Relaxed structures: I4/mmm NbGa3(101) on I-42d AgGaTe2(110)

6 cells of NbGa3(101) on 2 of AgGaTe2(110), with [1-3-1] along [1-11]; the film is strained by +2.4% and −1.9% in the plane and −0.3% along its normal. The learned potential PET-MAD placed the film on the substrate, for up to three pairs of terminations. DFT then relaxed up to 6 Å on each side of the interface, with the rest of the substrate held and the rest of the film rigid, and the same atoms of each slab alone.

The interface (20 Ag, 92 Ga, 24 Nb and 40 Te atoms), relaxed in r2SCAN+rVV10:
176
Lattice="7.5084 0 0 3.1295 14.3643 0 0 0 50.4" pbc="T T F"
Te 6.347 6.201 7.59
Te 4.158 13.383 7.59
Te 3.776 2.854 8.2
Te 9.095 10.036 8.2
Ga 6.065 3.987 8.737
Ga 3.875 11.169 8.737
Ag 3.168 0.155 8.813
Ag 8.486 7.337 8.813
Ag 5.549 6.928 10.144
Ag 3.36 14.11 10.144
Te 7.633 2.63 10.311
Te 5.444 9.812 10.311
Ga 2.579 3.597 10.403
Ga 7.898 10.779 10.403
Te 2.801 6.217 10.511
Te 8.12 13.399 10.511
Te 3.825 2.63 12.535
Te 9.144 9.812 12.535
Ga 3.754 0 12.614
Ag 6.414 3.591 12.614
Ga 1.565 7.182 12.614
Ag 4.224 10.773 12.614
Te 6.578 6.348 12.693
Te 4.389 13.53 12.693
Ga 0 0 14.848
Ag 2.659 3.591 14.848
Te 2.824 6.348 14.769
Ga 5.319 7.182 14.848
Ag 7.979 10.773 14.848
Te 8.143 13.53 14.769
Te 7.579 2.63 14.928
Te 5.389 9.812 14.928
Te 6.484 6.221 17.004
Te 4.295 13.403 17.004
Ag 3.754 0 17.083
Ga 6.414 3.591 17.083
Ag 1.565 7.182 17.083
Ga 4.224 10.773 17.083
Te 3.919 2.757 17.162
Te 9.238 9.939 17.162
Te 7.673 2.757 19.238
Te 5.484 9.939 19.238
Ag 0 0 19.317
Ga 2.659 3.591 19.317
Ag 5.319 7.182 19.317
Ga 7.979 10.773 19.317
Te 2.73 6.221 19.396
Te 8.049 13.403 19.396
Te 3.825 2.63 21.472
Te 9.144 9.812 21.472
Ga 3.754 0 21.551
Ag 6.414 3.591 21.551
Te 6.578 6.348 21.63
Ga 1.565 7.182 21.551
Ag 4.224 10.773 21.551
Te 4.389 13.53 21.63
Te 2.879 6.254 23.616
Ga 5.308 7.239 23.744
Te 8.132 13.574 23.739
Ga 0.012 0.028 23.784
Ag 2.619 3.5 23.797
Ag 7.971 10.847 23.759
Te 7.498 2.658 23.899
Te 5.408 9.858 23.895
Te 6.426 6.172 25.876
Ag 1.577 6.971 25.918
Ga 6.113 3.542 25.958
Te 9.26 9.744 26.025
Ga 4.13 10.836 25.99
Te 4.134 13.48 26.035
Te 3.732 2.513 26.1
Ag 6.834 14.063 26.226
Te 7.46 2.635 28.087
Te 5.571 10.497 28.183
Te 8.528 13.075 28.225
Ga 2.513 3.389 28.308
Te 2.791 5.98 28.299
Ag 5.701 7.069 28.344
Ga 9.293 9.888 28.604
Ag 5.524 13.717 28.877
Ga 8.302 7.211 29.5
Ga 5.973 4.365 29.875
Ga 4.446 8.782 30.029
Ga 3.082 13.672 30.029
Ga 3.203 1.676 30.054
Ga 7.591 11.287 30.161
Nb 3.355 4.364 30.838
Nb 7.798 1.976 30.903
Nb 4.858 11.572 30.899
Nb 7.856 13.967 30.923
Nb 9.308 9.248 31.025
Nb 6.245 6.796 31.077
Ga 8.111 4.759 31.4
Ga 5.134 2.344 31.541
Ga 3.446 7.034 31.611
Ga 6.516 9.445 31.709
Ga 9.627 11.906 31.685
Ga 5.114 14.295 31.694
Ga 2.249 2.622 32.52
Ga 8.377 7.293 32.512
Ga 6.721 0.255 32.564
Ga 5.288 4.94 32.597
Ga 3.826 9.819 32.586
Ga 6.787 12.231 32.611
Ga 3.937 0.641 33.432
Ga 7.012 3.018 33.396
Ga 2.455 5.336 33.403
Ga 5.431 7.765 33.471
Ga 8.477 10.185 33.462
Ga 4.013 12.578 33.452
Nb 4.158 3.299 34.341
Nb 7.194 5.699 34.34
Nb 8.758 12.9 34.33
Nb 1.143 0.926 34.358
Nb 2.698 8.109 34.352
Nb 5.732 10.508 34.355
Ga 5.905 1.25 35.137
Ga 1.412 3.626 35.144
Ga 4.41 6.008 35.141
Ga 7.445 8.405 35.138
Ga 2.959 10.809 35.159
Ga 5.996 13.216 35.156
Ga 3.12 1.546 36.042
Ga 6.144 3.94 36.042
Ga 1.66 6.334 36.042
Ga 4.685 8.729 36.042
Ga 7.709 11.123 36.042
Ga 3.225 13.517 36.042
Ga 7.867 1.863 36.908
Ga 3.383 4.257 36.908
Ga 6.407 6.651 36.908
Ga 9.432 9.045 36.908
Ga 4.948 11.439 36.908
Ga 7.972 13.833 36.908
Nb 5.101 2.174 37.773
Nb 8.126 4.568 37.773
Nb 3.642 6.962 37.773
Nb 6.666 9.356 37.773
Nb 9.691 11.75 37.773
Nb 5.206 14.144 37.773
Ga 6.814 0.092 38.634
Ga 2.33 2.486 38.634
Ga 5.354 4.88 38.634
Ga 8.379 7.274 38.634
Ga 3.895 9.669 38.634
Ga 6.919 12.063 38.634
Ga 4.064 0.394 39.525
Ga 7.089 2.788 39.525
Ga 2.605 5.182 39.525
Ga 5.629 7.576 39.525
Ga 8.654 9.97 39.525
Ga 4.17 12.364 39.525
Ga 1.306 0.704 40.309
Ga 4.33 3.098 40.309
Ga 7.354 5.492 40.309
Ga 2.871 7.886 40.309
Ga 5.895 10.28 40.309
Ga 8.919 12.674 40.309
Nb 6.033 1.025 41.244
Nb 1.549 3.419 41.244
Nb 4.574 5.813 41.244
Nb 7.598 8.207 41.244
Nb 3.114 10.601 41.244
Nb 6.138 12.995 41.244
Ga 3.359 1.206 42.207
Ga 6.383 3.6 42.207
Ga 1.899 5.994 42.207
Ga 4.924 8.388 42.207
Ga 7.948 10.782 42.207
Ga 3.464 13.176 42.207
Ga 0.835 1.26 42.84
Ga 3.859 3.654 42.84
Ga 6.884 6.048 42.84
Ga 2.4 8.442 42.84
Ga 5.424 10.836 42.84
Ga 8.449 13.23 42.84

The strained slab of I4/mmm NbGa3(101) alone (72 Ga and 24 Nb atoms), relaxed in r2SCAN+rVV10:
96
Lattice="7.5084 0 0 3.1295 14.3643 0 0 0 25.92" pbc="T T F"
Ga 2.957 1.761 6.588
Ga 5.981 4.155 6.587
Ga 1.496 6.549 6.587
Ga 4.521 8.943 6.588
Ga 7.545 11.338 6.587
Ga 3.061 13.731 6.589
Nb 7.785 1.97 7.48
Nb 3.301 4.364 7.48
Nb 6.325 6.758 7.48
Nb 9.35 9.152 7.48
Nb 4.866 11.546 7.48
Nb 7.89 13.94 7.48
Ga 5.056 2.25 8.069
Ga 8.08 4.644 8.069
Ga 3.595 7.038 8.069
Ga 6.62 9.431 8.069
Ga 9.644 11.825 8.069
Ga 5.16 14.22 8.069
Ga 6.754 0.179 9.101
Ga 2.271 2.572 9.101
Ga 5.295 4.966 9.101
Ga 8.32 7.36 9.1
Ga 3.836 9.754 9.1
Ga 6.86 12.148 9.101
Ga 3.922 0.589 9.951
Ga 6.946 2.983 9.951
Ga 2.463 5.377 9.951
Ga 5.486 7.771 9.951
Ga 8.51 10.165 9.952
Ga 4.027 12.559 9.951
Nb 1.14 0.91 10.879
Nb 4.165 3.304 10.88
Nb 7.189 5.698 10.88
Nb 2.705 8.092 10.879
Nb 5.729 10.486 10.879
Nb 8.754 12.88 10.88
Ga 5.887 1.225 11.67
Ga 1.403 3.619 11.67
Ga 4.427 6.013 11.67
Ga 7.452 8.407 11.67
Ga 2.968 10.801 11.67
Ga 5.992 13.195 11.67
Ga 3.121 1.532 12.576
Ga 6.146 3.926 12.576
Ga 1.661 6.32 12.576
Ga 4.686 8.714 12.576
Ga 7.71 11.108 12.576
Ga 3.226 13.502 12.576
Ga 7.868 1.848 13.442
Ga 3.384 4.242 13.442
Ga 6.409 6.636 13.442
Ga 9.433 9.03 13.442
Ga 4.949 11.424 13.442
Ga 7.974 13.818 13.442
Nb 5.103 2.16 14.306
Nb 8.127 4.554 14.306
Nb 3.643 6.948 14.306
Nb 6.667 9.342 14.306
Nb 9.692 11.736 14.306
Nb 5.208 14.13 14.306
Ga 6.815 0.078 15.168
Ga 2.331 2.472 15.168
Ga 5.356 4.866 15.168
Ga 8.38 7.26 15.168
Ga 3.896 9.654 15.168
Ga 6.92 12.048 15.168
Ga 4.066 0.379 16.059
Ga 7.09 2.773 16.059
Ga 2.606 5.168 16.059
Ga 5.63 7.561 16.059
Ga 8.655 9.956 16.059
Ga 4.171 12.35 16.059
Ga 1.307 0.69 16.842
Ga 4.331 3.084 16.842
Ga 7.356 5.478 16.842
Ga 2.872 7.872 16.842
Ga 5.896 10.266 16.842
Ga 8.921 12.66 16.842
Nb 6.034 1.011 17.778
Nb 1.55 3.405 17.778
Nb 4.575 5.799 17.778
Nb 7.599 8.193 17.778
Nb 3.115 10.587 17.778
Nb 6.14 12.981 17.778
Ga 3.36 1.192 18.74
Ga 6.385 3.586 18.74
Ga 1.901 5.98 18.74
Ga 4.925 8.374 18.74
Ga 7.949 10.768 18.74
Ga 3.465 13.162 18.74
Ga 0.836 1.246 19.373
Ga 3.861 3.64 19.373
Ga 6.885 6.034 19.373
Ga 2.401 8.428 19.373
Ga 5.425 10.822 19.373
Ga 8.45 13.216 19.373

The interface (20 Ag, 92 Ga, 24 Nb and 40 Te atoms), relaxed in r2SCAN+rVV10:
176
Lattice="7.5084 0 0 3.1295 14.3643 0 0 0 50.4" pbc="T T F"
Te 6.347 6.201 7.388
Te 4.158 13.383 7.388
Te 3.776 2.854 7.998
Te 9.095 10.036 7.998
Ga 6.065 3.987 8.535
Ga 3.875 11.169 8.535
Ag 3.168 0.155 8.611
Ag 8.486 7.337 8.611
Ag 5.549 6.928 9.942
Ag 3.36 14.11 9.942
Te 7.633 2.63 10.109
Te 5.444 9.812 10.109
Ga 2.579 3.597 10.201
Ga 7.898 10.779 10.201
Te 2.801 6.217 10.309
Te 8.12 13.399 10.309
Te 3.825 2.63 12.333
Te 9.144 9.812 12.333
Ga 3.754 0 12.412
Ag 6.414 3.591 12.412
Ga 1.565 7.182 12.412
Ag 4.224 10.773 12.412
Te 6.578 6.348 12.491
Te 4.389 13.53 12.491
Ga 0 0 14.646
Ag 2.659 3.591 14.646
Te 2.824 6.348 14.567
Ga 5.319 7.182 14.646
Ag 7.979 10.773 14.646
Te 8.143 13.53 14.567
Te 7.579 2.63 14.725
Te 5.389 9.812 14.725
Te 6.484 6.221 16.801
Te 4.295 13.403 16.801
Ag 3.754 0 16.881
Ga 6.414 3.591 16.881
Ag 1.565 7.182 16.881
Ga 4.224 10.773 16.881
Te 3.919 2.757 16.96
Te 9.238 9.939 16.96
Te 7.673 2.757 19.036
Te 5.484 9.939 19.036
Ag 0 0 19.115
Ga 2.659 3.591 19.115
Ag 5.319 7.182 19.115
Ga 7.979 10.773 19.115
Te 2.73 6.221 19.194
Te 8.049 13.403 19.194
Ga 3.754 0 21.349
Te 3.825 2.63 21.27
Ag 6.414 3.591 21.349
Ga 1.565 7.182 21.349
Te 9.144 9.812 21.27
Ag 4.224 10.773 21.349
Te 6.578 6.348 21.428
Te 4.389 13.53 21.428
Te 7.729 2.595 23.539
Te 2.866 6.381 23.485
Ag 7.961 10.749 23.548
Te 8.131 13.502 23.496
Ag 2.78 3.648 23.617
Ga 5.383 7.203 23.648
Ga 3.132 14.333 23.606
Te 5.365 9.853 23.669
Ga 6.538 3.622 25.601
Te 4.139 2.591 25.729
Ag 9.021 7.216 25.736
Ga 4.125 10.789 25.808
Ag 6.723 14.242 25.78
Te 6.481 6.216 25.879
Te 9.177 9.972 25.879
Te 4.077 13.436 25.93
Te 5.715 9.53 27.557
Te 7.875 2.702 27.683
Te 3.077 5.958 27.7
Ga 3.04 3.286 28.038
Ga 7.924 10.95 28.018
Ag 6.904 0.013 28.232
Te 7.25 13.574 28.593
Ag 5.622 5.959 29.015
Ga 7.252 3.897 30.029
Ga 9.209 10.8 30.021
Ga 4.161 13.577 30.029
Ga 3.86 2.018 30.073
Ga 2.571 6.321 30.195
Ga 5.634 8.906 30.17
Ga 9.132 13.893 30.826
Ga 7.466 6.558 30.919
Ga 1.338 1.878 31.008
Ga 4.571 4.305 31.059
Ga 3.016 8.9 31.062
Ga 6.022 11.351 31.061
Nb 6.349 14.094 31.659
Nb 6.16 2.127 31.894
Nb 4.759 6.898 31.868
Nb 7.784 9.224 31.882
Nb 3.346 11.649 31.89
Nb 1.712 4.497 31.957
Ga 8.095 11.993 32.472
Ga 0.41 0.008 32.676
Ga 3.406 2.421 32.747
Ga 6.497 4.821 32.739
Ga 1.957 7.182 32.773
Ga 5 9.584 32.79
Ga 5.114 0.323 33.518
Ga 0.643 2.724 33.602
Ga 3.692 5.157 33.615
Ga 6.713 7.523 33.586
Ga 2.212 9.938 33.601
Ga 5.285 12.373 33.562
Ga 2.371 0.663 34.441
Ga 5.396 3.055 34.442
Ga 6.99 10.275 34.426
Ga 9.971 12.634 34.411
Ga 8.426 5.445 34.481
Ga 3.933 7.852 34.481
Nb 7.105 0.966 35.303
Nb 2.628 3.372 35.328
Nb 5.659 5.778 35.328
Nb 8.677 8.171 35.334
Nb 4.203 10.573 35.318
Nb 7.227 12.961 35.292
Ga 4.34 1.298 36.185
Ga 7.364 3.693 36.185
Ga 2.88 6.087 36.185
Ga 5.905 8.481 36.185
Ga 8.929 10.875 36.185
Ga 4.445 13.269 36.185
Ga 1.586 1.615 37.047
Ga 4.61 4.009 37.047
Ga 7.635 6.403 37.047
Ga 3.151 8.797 37.047
Ga 6.175 11.191 37.047
Ga 9.199 13.585 37.047
Ga 6.333 1.931 37.914
Ga 1.849 4.325 37.914
Ga 4.873 6.719 37.914
Ga 7.898 9.113 37.914
Ga 3.414 11.507 37.914
Ga 6.438 13.901 37.914
Nb 3.557 2.248 38.734
Nb 6.581 4.642 38.734
Nb 2.097 7.036 38.734
Nb 5.122 9.43 38.734
Nb 8.146 11.824 38.734
Nb 3.662 14.218 38.734
Ga 5.252 0.172 39.66
Ga 0.768 2.566 39.66
Ga 3.792 4.96 39.66
Ga 6.817 7.354 39.66
Ga 2.333 9.748 39.66
Ga 5.357 12.142 39.66
Ga 2.453 0.546 40.478
Ga 5.478 2.94 40.478
Ga 8.502 5.334 40.478
Ga 4.018 7.728 40.478
Ga 7.043 10.122 40.478
Ga 10.067 12.516 40.478
Ga 7.169 0.878 41.563
Ga 2.685 3.272 41.563
Ga 5.709 5.666 41.563
Ga 8.733 8.06 41.563
Ga 4.249 10.454 41.563
Ga 7.274 12.848 41.563
Nb 4.436 1.159 42.138
Nb 7.46 3.553 42.138
Nb 2.976 5.947 42.138
Nb 6.001 8.341 42.138
Nb 9.025 10.735 42.138
Nb 4.541 13.129 42.138
Ga 1.758 1.36 43.058
Ga 4.783 3.754 43.058
Ga 7.807 6.148 43.058
Ga 3.323 8.542 43.058
Ga 6.348 10.936 43.058
Ga 9.372 13.33 43.058

The strained slab of I4/mmm NbGa3(101) alone (72 Ga and 24 Nb atoms), relaxed in r2SCAN+rVV10:
96
Lattice="7.5084 0 0 3.1295 14.3643 0 0 0 25.92" pbc="T T F"
Ga 3.843 1.923 6.553
Ga 6.862 4.325 6.553
Ga 2.376 6.718 6.553
Ga 5.409 9.103 6.552
Ga 8.426 11.507 6.553
Ga 3.939 13.901 6.553
Ga 1.362 1.92 7.221
Ga 4.383 4.311 7.221
Ga 7.408 6.708 7.221
Ga 2.928 9.102 7.221
Ga 5.947 11.493 7.221
Ga 8.972 13.889 7.221
Nb 6.237 2.073 8.149
Nb 1.752 4.467 8.151
Nb 4.777 6.86 8.15
Nb 7.802 9.255 8.15
Nb 3.317 11.65 8.151
Nb 6.341 14.043 8.15
Ga 3.448 2.383 9.089
Ga 6.472 4.777 9.089
Ga 1.988 7.171 9.089
Ga 5.012 9.565 9.089
Ga 8.036 11.96 9.089
Ga 3.553 14.354 9.089
Ga 5.165 0.327 9.882
Ga 0.68 2.722 9.883
Ga 3.704 5.116 9.883
Ga 6.729 7.509 9.882
Ga 2.245 9.904 9.883
Ga 5.269 12.298 9.883
Ga 2.403 0.626 10.752
Ga 5.428 3.02 10.752
Ga 8.452 5.414 10.751
Ga 3.968 7.808 10.752
Ga 6.992 10.202 10.752
Ga 10.017 12.596 10.752
Nb 7.149 0.941 11.612
Nb 2.665 3.335 11.611
Nb 5.689 5.729 11.611
Nb 8.713 8.123 11.612
Nb 4.23 10.517 11.611
Nb 7.254 12.911 11.611
Ga 4.372 1.253 12.492
Ga 7.396 3.647 12.492
Ga 2.912 6.041 12.492
Ga 5.937 8.435 12.492
Ga 8.961 10.829 12.492
Ga 4.477 13.223 12.492
Ga 1.618 1.569 13.354
Ga 4.642 3.963 13.354
Ga 7.667 6.357 13.354
Ga 3.183 8.752 13.354
Ga 6.207 11.146 13.354
Ga 9.231 13.54 13.354
Ga 6.365 1.886 14.22
Ga 1.881 4.28 14.22
Ga 4.905 6.674 14.22
Ga 7.93 9.068 14.22
Ga 3.446 11.462 14.22
Ga 6.47 13.856 14.22
Nb 3.589 2.203 15.04
Nb 6.613 4.597 15.04
Nb 2.129 6.991 15.04
Nb 5.154 9.385 15.04
Nb 8.178 11.779 15.04
Nb 3.694 14.173 15.04
Ga 5.284 0.127 15.966
Ga 0.8 2.521 15.966
Ga 3.825 4.915 15.966
Ga 6.849 7.309 15.966
Ga 2.365 9.703 15.966
Ga 5.389 12.097 15.966
Ga 2.485 0.501 16.785
Ga 5.51 2.895 16.785
Ga 8.534 5.289 16.785
Ga 4.05 7.683 16.785
Ga 7.075 10.077 16.785
Ga 10.099 12.471 16.785
Ga 7.201 0.832 17.87
Ga 2.717 3.227 17.87
Ga 5.741 5.62 17.87
Ga 8.765 8.015 17.87
Ga 4.281 10.409 17.87
Ga 7.306 12.803 17.87
Nb 4.468 1.114 18.444
Nb 7.492 3.508 18.444
Nb 3.009 5.902 18.444
Nb 6.033 8.296 18.444
Nb 9.057 10.69 18.444
Nb 4.573 13.084 18.444
Ga 1.79 1.315 19.364
Ga 4.815 3.709 19.364
Ga 7.839 6.103 19.364
Ga 3.355 8.497 19.364
Ga 6.38 10.891 19.364
Ga 9.404 13.285 19.364
